Relaxed surfaces of Co9Si4 (I4/mcm)

Miller indices refer to the conventional cell with roughly a = 7.6 Å, c = 11.3 Å. A slab's termination, or an adsorbate's site, needn't be the most stable one. Unless it was free, the lattice is the bulk crystal's, which may come from another functional.

A (110) slab (36 Co and 16 Si atoms, net moment 28.4 μB), relaxed in RPBE:
52
Lattice="7.9649 0 0 -0.5568 7.9454 0 0 0 23.5075" pbc="T T F"
Co 4.706 5.048 7.04
Co 6.406 6.87 7.04
Si 2.944 0.968 7.245
Si 0.76 3.005 7.245
Co 0.496 0.532 7.714
Co 3.208 3.441 7.714
Co 7.024 4.59 7.697
Co 4.088 7.328 7.697
Co 4.346 1.588 9.009
Co 1.852 1.986 9.027
Co 7.323 2.385 9.009
Co 1.28 4.447 9.009
Co 1.867 7.471 9.009
Si 6.302 0.361 9.07
Si 5.367 3.611 9.07
Si 3.227 5.606 9.07
Co 5.556 5.959 9.053
Si -0.08 6.312 9.07
Co 0.473 0.507 10.26
Co 3.231 3.466 10.26
Co 7.072 4.546 10.465
Co 4.04 7.372 10.465
Si 2.937 0.974 10.836
Si 0.767 2.998 10.836
Co 4.683 5.023 11.089
Co 6.429 6.895 11.089
Co 0.979 1.05 12.418
Co 2.725 2.923 12.418
Si 6.641 4.947 12.672
Si 4.471 6.971 12.672
Co 3.368 0.573 13.043
Co 0.336 3.399 13.043
Co 4.177 4.48 13.248
Co 6.935 7.438 13.248
Si 7.488 1.634 14.438
Si 4.181 2.339 14.438
Si 2.041 4.334 14.438
Si 1.106 7.584 14.438
Co 5.541 0.474 14.498
Co 1.852 1.986 14.455
Co 6.128 3.499 14.498
Co 0.085 5.561 14.498
Co 5.556 5.959 14.48
Co 3.062 6.357 14.498
Co 3.32 0.618 15.811
Co 0.384 3.355 15.811
Co 4.2 4.504 15.793
Co 6.912 7.414 15.793
Si 6.648 4.941 16.262
Si 4.464 6.977 16.262
Co 1.002 1.075 16.468
Co 2.702 2.898 16.468

A (110) slab with S added as an adsorbate (36 Co, 1 S and 16 Si atoms, net moment 26.8 μB), relaxed in RPBE with the first 26 atoms held:
53
Lattice="7.9649 0 0 -0.5568 7.9454 0 0 0 23.5075" pbc="T T F"
Co 4.706 5.048 5.79
Co 6.406 6.87 5.79
Si 2.944 0.968 5.995
Si 0.76 3.005 5.995
Co 7.024 4.59 6.447
Co 4.088 7.328 6.447
Co 0.496 0.532 6.464
Co 3.208 3.441 6.464
Si 6.302 0.361 7.82
Co 4.346 1.588 7.759
Co 1.852 1.986 7.777
Co 7.323 2.385 7.759
Si 5.367 3.611 7.82
Co 1.28 4.447 7.759
Si 3.227 5.606 7.82
Co 5.556 5.959 7.803
Si -0.08 6.312 7.82
Co 1.867 7.471 7.759
Co 0.473 0.507 9.01
Co 3.231 3.466 9.01
Co 7.072 4.546 9.215
Co 4.04 7.372 9.215
Si 2.937 0.974 9.586
Si 0.767 2.998 9.586
Co 4.683 5.023 9.839
Co 6.429 6.895 9.839
Co 0.988 1.055 11.173
Co 2.721 2.914 11.173
Si 6.65 4.939 11.403
Si 4.467 6.975 11.41
Co 3.367 0.574 11.803
Co 0.345 3.391 11.811
Co 4.168 4.465 11.982
Co 6.949 7.448 11.982
Co 5.564 0.477 13.234
Si 7.52 1.635 13.243
Co 1.867 1.972 13.209
Si 4.195 2.344 13.211
Co 6.14 3.5 13.217
Si 2.042 4.302 13.243
Co 0.085 5.549 13.217
Co 5.556 5.959 13.183
Co 3.061 6.334 13.234
Si 1.103 7.57 13.211
Co 4.245 4.502 14.534
Co 6.918 7.369 14.534
Co 3.35 0.59 14.561
Co 0.326 3.409 14.631
Si 6.624 4.963 14.987
Si 4.495 6.948 14.986
Co 1.002 1.023 15.21
Co 2.754 2.901 15.21
S 1.059 2.726 16.565
